Relaxed structures: P63/mmc ZrNi3(10-11) on P-62m Pt2Ge(10-10)

3 cells of ZrNi3(10-11) on 4 of Pt2Ge(10-10), with [11-2-3] along [1-210]; the film is strained by +0.9% and −3.8% in the plane and +1.6% along its normal. The learned potential PET-MAD placed the film on the substrate, for up to three pairs of terminations. DFT then relaxed up to 6 Å on each side of the interface, with the rest of the substrate held and the rest of the film rigid, and the same atoms of each slab alone.

The interface (24 Ge, 72 Ni, 48 Pt and 24 Zr atoms), relaxed in r2SCAN+rVV10:
168
Lattice="0 6.7115 0 -14.1922 0 0 0 0 38.4" pbc="T T F"
Pt -10.681 1.505 7.678
Pt -7.132 1.505 7.678
Pt -3.584 1.505 7.678
Pt -0.036 1.505 7.678
Ge -12.454 6.393 7.659
Ge -8.906 6.393 7.659
Ge -5.357 6.393 7.659
Ge -1.809 6.393 7.659
Pt -12.454 3.821 8.016
Pt -8.906 3.821 8.016
Pt -5.358 3.821 8.016
Pt -1.81 3.821 8.016
Pt -10.682 5.72 9.355
Pt -7.134 5.72 9.355
Pt -3.586 5.72 9.355
Pt -0.038 5.72 9.355
Ge -10.677 3.205 9.629
Ge -7.129 3.205 9.629
Ge -3.581 3.205 9.629
Ge -0.033 3.205 9.629
Pt -12.456 1.286 9.808
Pt -8.908 1.286 9.808
Pt -5.36 1.286 9.808
Pt -1.812 1.286 9.808
Pt -12.453 4.239 11.258
Pt -8.905 4.239 11.258
Pt -5.357 4.239 11.258
Pt -1.809 4.239 11.258
Ge -12.341 6.584 11.688
Ge -8.793 6.584 11.688
Ge -5.245 6.584 11.688
Ge -1.697 6.584 11.688
Pt -10.664 2.062 11.896
Pt -7.116 2.062 11.896
Pt -3.567 2.062 11.896
Pt -0.019 2.062 11.896
Pt -10.585 5.418 13.186
Pt -3.602 5.394 13.18
Pt -0.041 5.44 13.168
Pt -7.028 5.497 13.22
Ge -1.858 3.24 13.446
Ge -12.271 3.217 13.457
Ge -8.795 3.362 13.526
Ge -5.364 3.351 13.495
Pt -12.396 0.803 13.904
Pt -8.933 0.971 13.919
Pt -5.299 0.992 13.932
Pt -1.909 0.843 13.952
Pt -0.034 2.526 15.143
Pt -12.419 4.826 15.264
Pt -1.925 4.658 15.386
Pt -8.637 4.896 15.434
Ge -0.055 6.702 15.437
Ge -3.652 6.466 15.458
Pt -7.229 2.399 15.637
Pt -5.33 4.55 15.581
Ge -10.577 6.494 15.568
Ge -6.953 6.623 15.602
Pt -10.854 2.239 15.681
Pt -3.435 2.25 15.951
Ge -9.009 2.407 17.327
Ge -5.502 2.493 17.346
Ge -1.322 2.961 17.311
Ge -12.584 3.465 17.262
Pt -10.399 4.483 17.369
Pt -13.223 1.167 17.547
Pt -0.082 5.284 17.47
Pt -5.259 6.675 17.512
Pt -2.462 6.564 17.658
Pt -3.716 4.2 18.023
Pt -8.027 6.423 17.982
Pt -10.564 0.548 18.062
Zr -7.687 4.084 19.151
Zr -3.082 1.815 19.305
Ni -13.794 3.305 19.273
Ni -0.679 0.791 19.412
Zr -12.558 5.957 19.437
Ni -5.395 3.116 19.564
Ni -9.992 5.326 19.597
Ni -8.744 1.656 19.73
Zr -11.128 2.822 19.723
Zr -1.588 4.981 19.81
Ni -4.031 6.068 19.786
Zr -6.321 0.647 19.878
Ni -10.657 0.462 20.883
Ni -13.115 1.549 20.863
Ni -1.209 2.608 20.931
Ni -3.649 3.859 20.931
Ni -8.301 6.085 20.936
Ni -5.944 4.948 20.952
Ni -2.115 0.402 21.426
Ni -6.848 2.679 21.424
Ni -9.258 3.793 21.358
Ni -4.585 1.615 21.466
Ni -11.437 4.854 21.501
Ni -14.127 6.146 21.503
Zr -13.578 3.677 22.37
Ni -6.463 0.384 22.538
Zr -8.865 1.416 22.478
Ni -11.199 2.591 22.461
Ni -1.732 4.826 22.516
Zr -4.124 5.901 22.499
Ni -5.12 3.5 22.95
Zr -12.169 0.208 23.022
Ni -0.377 1.303 22.97
Zr -2.724 2.446 23.047
Zr -7.453 4.684 23.044
Ni -9.805 5.738 22.951
Ni -2.225 0.01 24.009
Ni -4.764 1.22 24.042
Ni -6.97 2.259 24.009
Ni -9.51 3.447 24.008
Ni -11.708 4.482 23.992
Ni -0.022 5.679 24.02
Ni -7.898 0.032 24.601
Ni -10.426 1.232 24.618
Ni -12.629 2.27 24.601
Ni -0.964 3.469 24.618
Ni -3.167 4.507 24.601
Ni -5.695 5.706 24.618
Zr -0.489 1.04 25.636
Zr -5.22 3.277 25.636
Zr -9.95 5.514 25.636
Ni -2.829 2.224 25.696
Ni -7.56 4.461 25.696
Ni -12.29 6.698 25.696
Ni -6.196 0.883 26.069
Ni -10.927 3.121 26.069
Ni -1.466 5.358 26.069
Zr -8.53 2.081 26.16
Zr -13.261 4.318 26.16
Zr -3.8 6.555 26.16
Ni -10.58 0.844 27.19
Ni -12.8 1.889 27.166
Ni -1.119 3.081 27.19
Ni -3.339 4.126 27.166
Ni -5.85 5.318 27.19
Ni -8.069 6.364 27.166
Ni -4.248 1.918 27.741
Ni -8.978 4.155 27.741
Ni -13.709 6.392 27.741
Ni -2.06 0.885 27.759
Ni -6.791 3.122 27.759
Ni -11.521 5.359 27.759
Zr -6.305 0.697 28.742
Zr -11.036 2.934 28.742
Zr -1.574 5.171 28.742
Ni -8.655 1.847 28.824
Ni -13.386 4.085 28.824
Ni -3.924 6.322 28.824
Ni -12.022 0.515 29.315
Ni -2.561 2.752 29.315
Ni -7.292 4.989 29.315
Zr -0.16 1.699 29.361
Zr -4.891 3.936 29.361
Zr -9.622 6.173 29.361
Ni -2.24 0.468 30.287
Ni -4.443 1.505 30.27
Ni -6.971 2.706 30.287
Ni -9.174 3.742 30.27
Ni -11.701 4.943 30.287
Ni -13.904 5.979 30.27
Ni -10.204 1.567 30.737
Ni -0.742 3.805 30.737
Ni -5.473 6.042 30.737
Ni -7.727 0.427 30.762
Ni -12.458 2.664 30.762
Ni -2.996 4.901 30.762

The strained slab of P63/mmc ZrNi3(10-11) alone (72 Ni and 24 Zr atoms), relaxed in r2SCAN+rVV10:
96
Lattice="0 6.7115 0 -14.1922 0 0 0 0 25.6" pbc="T T F"
Zr -3.064 1.738 7.086
Zr -7.795 3.975 7.086
Zr -12.526 6.212 7.086
Ni -0.625 0.77 7.2
Ni -5.356 3.007 7.199
Ni -10.086 5.244 7.2
Zr -6.343 0.672 7.542
Zr -11.074 2.91 7.542
Zr -1.612 5.147 7.542
Ni -8.761 1.663 7.724
Ni -13.492 3.901 7.724
Ni -4.03 6.138 7.724
Ni -10.654 0.454 8.551
Ni -13.087 1.623 8.579
Ni -1.192 2.692 8.551
Ni -3.625 3.86 8.578
Ni -5.923 4.928 8.551
Ni -8.356 6.097 8.578
Ni -2.1 0.44 9.153
Ni -4.586 1.619 9.162
Ni -6.83 2.677 9.153
Ni -9.317 3.856 9.162
Ni -11.561 4.914 9.153
Ni -14.048 6.093 9.162
Ni -6.469 0.402 10.2
Ni -11.2 2.639 10.2
Ni -1.738 4.876 10.2
Zr -8.873 1.427 10.252
Zr -13.603 3.664 10.252
Zr -4.142 5.902 10.252
Zr -12.174 0.246 10.741
Ni -0.383 1.274 10.652
Zr -2.712 2.483 10.741
Ni -5.114 3.511 10.652
Zr -7.443 4.72 10.741
Ni -9.845 5.749 10.652
Ni -2.239 0.046 11.734
Ni -6.97 2.284 11.734
Ni -11.7 4.521 11.734
Ni -4.769 1.245 11.75
Ni -9.5 3.482 11.75
Ni -0.039 5.72 11.75
Ni -7.908 0.054 12.33
Ni -10.436 1.253 12.347
Ni -12.639 2.291 12.33
Ni -0.974 3.491 12.347
Ni -3.177 4.528 12.33
Ni -5.705 5.728 12.347
Ni -12.3 0.008 13.425
Zr -0.499 1.061 13.365
Ni -2.839 2.246 13.425
Zr -5.23 3.298 13.365
Ni -7.57 4.483 13.425
Zr -9.96 5.536 13.365
Ni -6.206 0.905 13.798
Ni -10.937 3.142 13.798
Ni -1.476 5.379 13.798
Zr -8.54 2.103 13.888
Zr -13.271 4.34 13.888
Zr -3.81 6.577 13.888
Ni -10.59 0.865 14.918
Ni -12.81 1.911 14.894
Ni -1.129 3.102 14.918
Ni -3.349 4.148 14.894
Ni -5.859 5.339 14.918
Ni -8.079 6.385 14.894
Ni -2.07 0.906 15.488
Ni -4.258 1.94 15.469
Ni -6.801 3.144 15.488
Ni -8.988 4.177 15.469
Ni -11.531 5.381 15.488
Ni -13.719 6.414 15.469
Zr -6.315 0.719 16.471
Zr -11.046 2.956 16.471
Zr -1.584 5.193 16.471
Ni -8.665 1.869 16.552
Ni -13.396 4.106 16.552
Ni -3.934 6.343 16.552
Ni -12.032 0.536 17.044
Ni -2.571 2.774 17.044
Ni -7.302 5.011 17.044
Zr -0.17 1.72 17.09
Zr -4.901 3.958 17.09
Zr -9.632 6.195 17.09
Ni -2.25 0.49 18.016
Ni -4.453 1.526 17.999
Ni -6.98 2.727 18.016
Ni -9.183 3.763 17.999
Ni -11.711 4.964 18.016
Ni -13.914 6 17.999
Ni -7.737 0.448 18.491
Ni -10.213 1.589 18.465
Ni -12.468 2.685 18.491
Ni -0.752 3.826 18.465
Ni -3.006 4.922 18.491
Ni -5.483 6.063 18.465

The interface (24 Ge, 72 Ni, 48 Pt and 24 Zr atoms), relaxed in r2SCAN+rVV10:
168
Lattice="0 6.7115 0 -14.1922 0 0 0 0 38.4" pbc="T T F"
Ge -12.454 6.393 7.639
Ge -8.906 6.393 7.639
Ge -5.357 6.393 7.639
Ge -1.809 6.393 7.639
Pt -10.681 1.505 7.658
Pt -7.132 1.505 7.658
Pt -3.584 1.505 7.658
Pt -0.036 1.505 7.658
Pt -12.454 3.821 7.996
Pt -8.906 3.821 7.996
Pt -5.358 3.821 7.996
Pt -1.81 3.821 7.996
Pt -10.682 5.72 9.335
Pt -7.134 5.72 9.335
Pt -3.586 5.72 9.335
Pt -0.038 5.72 9.335
Ge -10.677 3.205 9.609
Ge -7.129 3.205 9.609
Ge -3.581 3.205 9.609
Ge -0.033 3.205 9.609
Pt -12.456 1.286 9.788
Pt -8.908 1.286 9.788
Pt -5.36 1.286 9.788
Pt -1.812 1.286 9.788
Pt -12.453 4.239 11.239
Pt -8.905 4.239 11.239
Pt -5.357 4.239 11.239
Pt -1.809 4.239 11.239
Ge -12.341 6.584 11.669
Ge -8.793 6.584 11.669
Ge -5.245 6.584 11.669
Ge -1.697 6.584 11.669
Pt -10.664 2.062 11.876
Pt -7.116 2.062 11.876
Pt -3.567 2.062 11.876
Pt -0.019 2.062 11.876
Pt -7.063 5.456 13.089
Pt -3.49 5.483 13.111
Pt -0.021 5.469 13.148
Pt -10.683 5.466 13.162
Ge -5.196 3.264 13.448
Ge -9.097 3.337 13.496
Ge -1.749 3.34 13.529
Ge -12.513 3.359 13.518
Pt -8.919 0.924 13.836
Pt -1.766 0.923 13.915
Pt -12.485 0.961 13.895
Pt -5.223 0.842 13.966
Pt -7.093 2.718 14.996
Pt -5.148 4.857 15.33
Ge -7.069 6.559 15.329
Pt -3.489 2.554 15.386
Pt -12.634 4.904 15.409
Pt -8.894 4.881 15.367
Ge -10.738 6.704 15.4
Pt -10.765 2.74 15.478
Pt -1.774 4.874 15.496
Ge -0.098 0.005 15.587
Pt -0.002 2.528 15.648
Ge -3.504 6.686 15.735
Pt -8.877 1.069 16.662
Pt -12.265 1.029 17.168
Pt -6.08 1.052 17.203
Ge -6.338 3.614 17.154
Ge -1.803 3.066 17.261
Pt -10.813 4.968 17.394
Ge -12.908 3.526 17.683
Pt -0.747 0.702 17.923
Pt -3.465 1.172 17.946
Ge -9.422 3.083 17.936
Pt -8.036 5.359 17.968
Pt -4.84 5.442 18.032
Ni -10.158 0.307 18.847
Ni -0.664 4.633 18.751
Ni -12.696 5.787 18.879
Ni -7.912 1.315 18.993
Ni -5.332 2.639 19.038
Ni -3.184 3.593 19.014
Zr -2.661 6.011 19.772
Zr -12.222 1.483 19.851
Zr -7.393 3.73 20.006
Zr -5.91 0.272 20.136
Ni -9.711 2.358 20.144
Ni -0.219 0.033 20.202
Zr -1.231 2.494 20.26
Ni -13.145 3.851 20.319
Ni -4.924 4.59 20.328
Zr -10.674 4.827 20.267
Ni -3.663 1.598 20.535
Ni -8.398 6.121 20.457
Ni -10.323 0.512 21.469
Ni -7.942 1.585 21.524
Ni -0.85 4.919 21.48
Ni -12.663 6.046 21.506
Ni -5.561 2.704 21.562
Ni -3.159 3.825 21.554
Ni -1.745 0.551 22.032
Ni -13.7 1.6 22.03
Ni -11.217 2.818 22.001
Ni -4.207 6.142 22.044
Ni -8.996 3.852 22.052
Ni -6.475 5.093 22.078
Ni -6.103 0.615 23.101
Zr -3.765 1.813 23.137
Ni -1.358 2.826 23.091
Zr -13.243 4.032 23.068
Ni -10.843 5.082 23.1
Zr -8.521 6.293 23.102
Ni -9.496 1.968 23.515
Ni -4.744 4.218 23.515
Ni -0.013 6.426 23.519
Zr -11.818 0.768 23.606
Zr -7.087 3.008 23.615
Zr -2.347 5.239 23.611
Ni -1.874 0.957 24.617
Ni -13.865 1.994 24.635
Ni -11.335 3.194 24.617
Ni -9.135 4.232 24.635
Ni -6.605 5.431 24.617
Ni -4.404 6.469 24.635
Ni -7.548 0.955 25.204
Ni -5.345 1.992 25.221
Ni -2.817 3.192 25.204
Ni -0.614 4.229 25.221
Ni -12.279 5.429 25.204
Ni -10.076 6.467 25.221
Zr -9.597 2.183 26.22
Zr -4.866 4.42 26.22
Zr -0.135 6.657 26.22
Ni -11.933 0.989 26.303
Ni -7.202 3.226 26.303
Ni -2.471 5.464 26.303
Ni -5.85 0.102 26.724
Zr -3.45 1.14 26.727
Ni -1.119 2.339 26.724
Zr -12.912 3.377 26.727
Ni -10.581 4.576 26.724
Zr -8.181 5.614 26.727
Ni -10.215 0.145 27.797
Ni -7.719 1.332 27.786
Ni -5.484 2.382 27.797
Ni -2.988 3.569 27.786
Ni -0.754 4.619 27.797
Ni -12.45 5.806 27.786
Ni -1.655 0.191 28.32
Ni -13.456 1.331 28.307
Ni -11.117 2.428 28.32
Ni -8.726 3.568 28.307
Ni -6.386 4.665 28.32
Ni -3.995 5.805 28.307
Ni -3.57 1.362 29.344
Ni -13.031 3.599 29.344
Ni -8.3 5.837 29.344
Zr -5.989 0.38 29.478
Zr -1.258 2.617 29.478
Zr -10.72 4.854 29.478
Ni -11.71 0.551 29.719
Ni -6.979 2.788 29.719
Ni -2.248 5.025 29.719
Zr -9.246 1.454 29.92
Zr -4.515 3.691 29.92
Zr -13.977 5.928 29.92
Ni -1.835 0.473 30.782
Ni -13.543 1.646 30.782
Ni -11.296 2.711 30.782
Ni -8.813 3.884 30.782
Ni -6.565 4.948 30.782
Ni -4.082 6.121 30.782

The strained slab of P63/mmc ZrNi3(10-11) alone (72 Ni and 24 Zr atoms), relaxed in r2SCAN+rVV10:
96
Lattice="0 6.7115 0 -14.1922 0 0 0 0 25.6" pbc="T T F"
Ni -10.116 0.26 6.948
Ni -7.918 1.302 6.948
Ni -5.385 2.497 6.948
Ni -3.187 3.539 6.948
Ni -0.655 4.734 6.948
Ni -12.649 5.777 6.948
Zr -12.194 1.528 7.748
Zr -7.464 3.765 7.748
Zr -2.733 6.002 7.748
Ni -0.282 0.204 7.975
Ni -9.743 2.442 7.975
Ni -5.012 4.679 7.975
Zr -5.979 0.357 8.256
Zr -1.248 2.594 8.256
Zr -10.71 4.831 8.256
Ni -3.653 1.578 8.371
Ni -13.114 3.815 8.371
Ni -8.384 6.052 8.371
Ni -10.307 0.556 9.38
Ni -7.99 1.636 9.395
Ni -5.577 2.793 9.38
Ni -3.259 3.873 9.395
Ni -0.846 5.031 9.38
Ni -12.72 6.111 9.395
Ni -1.754 0.587 9.91
Ni -13.704 1.639 9.919
Ni -11.215 2.824 9.91
Ni -8.973 3.876 9.92
Ni -6.484 5.061 9.91
Ni -4.243 6.113 9.919
Ni -6.118 0.62 10.987
Zr -3.787 1.814 10.987
Ni -1.388 2.857 10.987
Zr -13.249 4.051 10.987
Ni -10.849 5.094 10.987
Zr -8.518 6.289 10.987
Ni -9.493 1.972 11.393
Ni -4.762 4.209 11.393
Ni -0.032 6.446 11.393
Zr -11.827 0.776 11.491
Zr -7.097 3.013 11.491
Zr -2.366 5.251 11.491
Ni -1.887 0.963 12.498
Ni -13.878 2.001 12.516
Ni -11.348 3.2 12.498
Ni -9.148 4.238 12.516
Ni -6.617 5.437 12.498
Ni -4.417 6.475 12.516
Ni -7.561 0.961 13.085
Ni -5.358 1.998 13.102
Ni -2.83 3.198 13.085
Ni -0.627 4.236 13.102
Ni -12.291 5.435 13.085
Ni -10.088 6.473 13.102
Zr -9.609 2.189 14.102
Zr -4.879 4.426 14.102
Zr -0.148 6.663 14.102
Ni -11.945 0.995 14.184
Ni -7.215 3.233 14.184
Ni -2.484 5.47 14.184
Ni -5.863 0.108 14.605
Zr -3.463 1.146 14.608
Ni -1.132 2.345 14.605
Zr -12.925 3.383 14.608
Ni -10.594 4.582 14.605
Zr -8.194 5.62 14.608
Ni -10.228 0.151 15.679
Ni -7.732 1.338 15.667
Ni -5.497 2.388 15.679
Ni -3.001 3.575 15.667
Ni -0.766 4.625 15.679
Ni -12.463 5.812 15.667
Ni -1.668 0.197 16.201
Ni -13.469 1.337 16.188
Ni -11.13 2.434 16.201
Ni -8.738 3.574 16.188
Ni -6.399 4.671 16.201
Ni -4.008 5.811 16.188
Ni -3.582 1.368 17.226
Ni -13.044 3.605 17.226
Ni -8.313 5.843 17.226
Zr -6.002 0.386 17.359
Zr -1.271 2.623 17.359
Zr -10.733 4.861 17.359
Ni -11.723 0.557 17.601
Ni -6.992 2.794 17.601
Ni -2.261 5.032 17.601
Zr -9.259 1.46 17.802
Zr -4.528 3.697 17.802
Zr -13.99 5.934 17.802
Ni -1.848 0.48 18.663
Ni -13.556 1.652 18.663
Ni -11.309 2.717 18.663
Ni -8.825 3.89 18.663
Ni -6.578 4.954 18.663
Ni -4.095 6.127 18.663

The interface (24 Ge, 72 Ni, 48 Pt and 24 Zr atoms), relaxed in r2SCAN+rVV10:
168
Lattice="0 6.7115 0 -14.1922 0 0 0 0 35.84" pbc="T T F"
Pt -10.681 1.505 6.532
Pt -7.132 1.505 6.532
Pt -3.584 1.505 6.532
Pt -0.036 1.505 6.532
Ge -12.454 6.393 6.513
Ge -8.906 6.393 6.513
Ge -5.357 6.393 6.513
Ge -1.809 6.393 6.513
Pt -12.454 3.821 6.87
Pt -8.906 3.821 6.87
Pt -5.358 3.821 6.87
Pt -1.81 3.821 6.87
Pt -10.682 5.72 8.209
Pt -7.134 5.72 8.209
Pt -3.586 5.72 8.209
Pt -0.038 5.72 8.209
Ge -10.677 3.205 8.483
Ge -7.129 3.205 8.483
Ge -3.581 3.205 8.483
Ge -0.033 3.205 8.483
Pt -12.456 1.286 8.662
Pt -8.908 1.286 8.662
Pt -5.36 1.286 8.662
Pt -1.812 1.286 8.662
Pt -12.453 4.239 10.113
Pt -8.905 4.239 10.113
Pt -5.357 4.239 10.113
Pt -1.809 4.239 10.113
Ge -12.341 6.584 10.543
Ge -8.793 6.584 10.543
Ge -5.245 6.584 10.543
Ge -1.697 6.584 10.543
Pt -10.664 2.062 10.75
Pt -7.116 2.062 10.75
Pt -3.567 2.062 10.75
Pt -0.019 2.062 10.75
Pt -14.153 5.373 12.016
Pt -10.667 5.472 11.999
Pt -3.573 5.468 12.037
Pt -7.047 5.448 12.055
Ge -12.403 3.264 12.341
Ge -1.639 3.286 12.314
Ge -8.965 3.245 12.362
Ge -5.447 3.378 12.418
Pt -8.816 0.84 12.76
Pt -12.569 0.886 12.779
Pt -5.38 0.924 12.759
Pt -1.609 0.869 12.799
Pt -3.491 2.628 13.919
Pt -1.752 4.953 14.122
Pt -10.697 2.446 14.193
Pt -7.128 2.636 14.181
Pt -8.992 4.825 14.168
Ge -3.573 0.094 14.3
Pt -12.441 4.663 14.296
Ge -10.787 6.605 14.316
Ge -6.941 6.543 14.412
Pt -5.213 4.777 14.497
Ge -14.085 6.588 14.499
Pt -13.253 2.2 15.336
Pt -8.873 0.614 15.652
Pt -1.605 1.15 15.782
Ge -2.258 3.429 15.938
Pt -7.452 4.501 16.287
Pt -10.543 4.059 16.434
Pt -12.267 6.542 16.36
Pt -6.167 1.151 16.542
Ge -5.159 3.389 16.555
Pt -3.792 6.551 16.704
Pt -0.959 5.446 16.763
Ge -12.985 4.11 17.018
Ge -8.737 2.459 17.115
Ni -10.359 0.782 17.82
Ni -12.727 1.844 17.826
Ni -0.823 2.961 17.756
Ni -3.3 4.329 17.777
Ni -5.645 5.386 17.885
Ni -7.998 6.456 17.858
Ni -4.103 1.927 18.215
Ni -1.864 0.787 18.313
Ni -6.696 3.145 18.412
Ni -8.87 4.332 18.458
Ni -11.366 5.392 18.484
Ni -13.582 6.363 18.533
Zr -10.913 2.937 19.271
Zr -6.168 0.723 19.372
Ni -8.531 1.907 19.45
Ni -3.775 6.348 19.382
Ni -13.255 4.056 19.452
Zr -1.456 5.11 19.451
Ni -2.44 2.725 19.764
Ni -11.872 0.583 19.915
Zr -4.766 3.954 19.936
Ni -7.14 5.065 19.904
Zr -0.046 1.674 19.96
Zr -9.505 6.251 20.005
Ni -2.112 0.49 20.945
Ni -4.286 1.542 20.917
Ni -9.029 3.794 20.936
Ni -6.816 2.753 20.956
Ni -11.548 4.959 20.96
Ni -13.739 5.971 20.973
Ni -7.732 0.534 21.547
Ni -9.969 1.588 21.518
Ni -12.451 2.732 21.526
Ni -0.48 3.76 21.537
Ni -5.223 6.042 21.507
Ni -3.034 4.996 21.555
Zr -2.547 2.56 22.526
Zr -12.004 0.316 22.558
Ni -0.15 1.508 22.635
Ni -4.881 3.748 22.623
Zr -7.275 4.804 22.55
Ni -9.606 5.997 22.642
Ni -3.518 0.18 23.022
Ni -8.248 2.416 23.018
Ni -12.976 4.632 23.021
Zr -5.852 1.362 23.08
Zr -10.583 3.599 23.08
Zr -1.122 5.836 23.08
Ni -7.906 0.133 24.115
Ni -10.106 1.17 24.097
Ni -12.636 2.37 24.115
Ni -0.645 3.407 24.097
Ni -3.175 4.607 24.115
Ni -5.376 5.644 24.097
Ni -13.577 0.144 24.706
Ni -1.578 1.178 24.69
Ni -4.116 2.381 24.706
Ni -6.308 3.415 24.69
Ni -8.846 4.618 24.706
Ni -11.039 5.652 24.69
Zr -8.368 2.179 25.693
Zr -13.099 4.416 25.693
Zr -3.637 6.653 25.693
Ni -5.972 1.139 25.773
Ni -10.702 3.376 25.773
Ni -1.241 5.613 25.773
Zr -11.675 0.999 26.196
Ni -14.077 2.03 26.23
Zr -2.214 3.236 26.196
Ni -4.615 4.267 26.23
Zr -6.944 5.473 26.196
Ni -9.346 6.504 26.23
Ni -1.756 0.798 27.267
Ni -4.259 1.984 27.278
Ni -6.487 3.035 27.267
Ni -8.989 4.222 27.278
Ni -11.217 5.272 27.267
Ni -13.72 6.459 27.278
Ni -7.491 0.795 27.845
Ni -12.222 3.032 27.845
Ni -2.761 5.269 27.845
Ni -9.882 1.942 27.871
Ni -0.42 4.179 27.871
Ni -5.151 6.416 27.871
Ni -11.784 0.754 28.738
Ni -2.322 2.991 28.738
Ni -7.053 5.229 28.738
Zr -0.005 1.746 28.914
Zr -4.736 3.983 28.914
Zr -9.466 6.22 28.914
Ni -5.751 1.615 29.178
Ni -10.481 3.853 29.178
Ni -1.02 6.09 29.178
Zr -3.284 0.707 29.334
Zr -8.015 2.944 29.334
Zr -12.746 5.181 29.334

The strained slab of P63/mmc ZrNi3(10-11) alone (72 Ni and 24 Zr atoms), relaxed in r2SCAN+rVV10:
96
Lattice="0 6.7115 0 -14.1922 0 0 0 0 25.6" pbc="T T F"
Ni -10.399 0.835 7.114
Ni -12.807 1.945 7.096
Ni -0.938 3.072 7.114
Ni -3.345 4.182 7.096
Ni -5.669 5.309 7.114
Ni -8.076 6.42 7.096
Ni -1.939 0.887 7.614
Ni -4.112 1.914 7.598
Ni -6.67 3.125 7.614
Ni -8.843 4.151 7.598
Ni -11.401 5.362 7.614
Ni -13.574 6.388 7.598
Zr -6.206 0.699 8.525
Ni -8.546 1.873 8.531
Zr -10.937 2.937 8.525
Ni -13.277 4.11 8.531
Zr -1.475 5.174 8.525
Ni -3.816 6.348 8.531
Ni -11.887 0.582 9.044
Ni -2.425 2.819 9.044
Ni -7.156 5.056 9.044
Zr -0.056 1.711 9.123
Zr -4.787 3.949 9.123
Zr -9.518 6.186 9.123
Ni -2.119 0.494 10.118
Ni -4.296 1.529 10.097
Ni -6.849 2.731 10.118
Ni -9.027 3.766 10.097
Ni -11.58 4.969 10.118
Ni -13.758 6.003 10.097
Ni -7.747 0.517 10.7
Ni -9.967 1.569 10.676
Ni -12.478 2.755 10.7
Ni -0.506 3.806 10.676
Ni -3.016 4.992 10.7
Ni -5.237 6.044 10.676
Zr -12.014 0.336 11.705
Zr -2.553 2.573 11.705
Zr -7.283 4.811 11.705
Ni -0.159 1.526 11.799
Ni -4.89 3.763 11.799
Ni -9.62 6.001 11.799
Ni -3.527 0.185 12.177
Zr -5.862 1.374 12.238
Ni -8.257 2.422 12.177
Zr -10.593 3.612 12.238
Ni -12.988 4.659 12.177
Zr -1.131 5.849 12.238
Ni -7.916 0.145 13.272
Ni -10.116 1.183 13.255
Ni -12.646 2.382 13.272
Ni -0.655 3.42 13.255
Ni -3.185 4.62 13.272
Ni -5.386 5.657 13.255
Ni -1.587 1.19 13.848
Ni -6.318 3.427 13.848
Ni -11.049 5.665 13.848
Ni -13.587 0.157 13.863
Ni -4.125 2.394 13.863
Ni -8.856 4.631 13.863
Ni -5.981 1.152 14.93
Zr -8.378 2.192 14.85
Ni -10.712 3.389 14.93
Zr -13.109 4.429 14.85
Ni -1.251 5.626 14.93
Zr -3.647 6.666 14.85
Zr -11.685 1.012 15.353
Ni -14.086 2.042 15.387
Zr -2.223 3.249 15.353
Ni -4.625 4.28 15.387
Zr -6.954 5.486 15.353
Ni -9.356 6.517 15.387
Ni -1.766 0.81 16.425
Ni -4.269 1.997 16.435
Ni -6.496 3.047 16.425
Ni -8.999 4.234 16.435
Ni -11.227 5.285 16.425
Ni -13.73 6.471 16.435
Ni -7.501 0.808 17.002
Ni -9.892 1.955 17.029
Ni -12.232 3.045 17.002
Ni -0.43 4.192 17.029
Ni -2.771 5.282 17.002
Ni -5.161 6.429 17.029
Ni -11.794 0.767 17.895
Ni -2.332 3.004 17.895
Ni -7.063 5.241 17.895
Zr -0.015 1.759 18.071
Zr -4.745 3.996 18.071
Zr -9.476 6.233 18.071
Ni -5.76 1.628 18.335
Ni -10.491 3.865 18.335
Ni -1.03 6.102 18.335
Zr -3.294 0.72 18.491
Zr -8.025 2.957 18.491
Zr -12.756 5.194 18.491
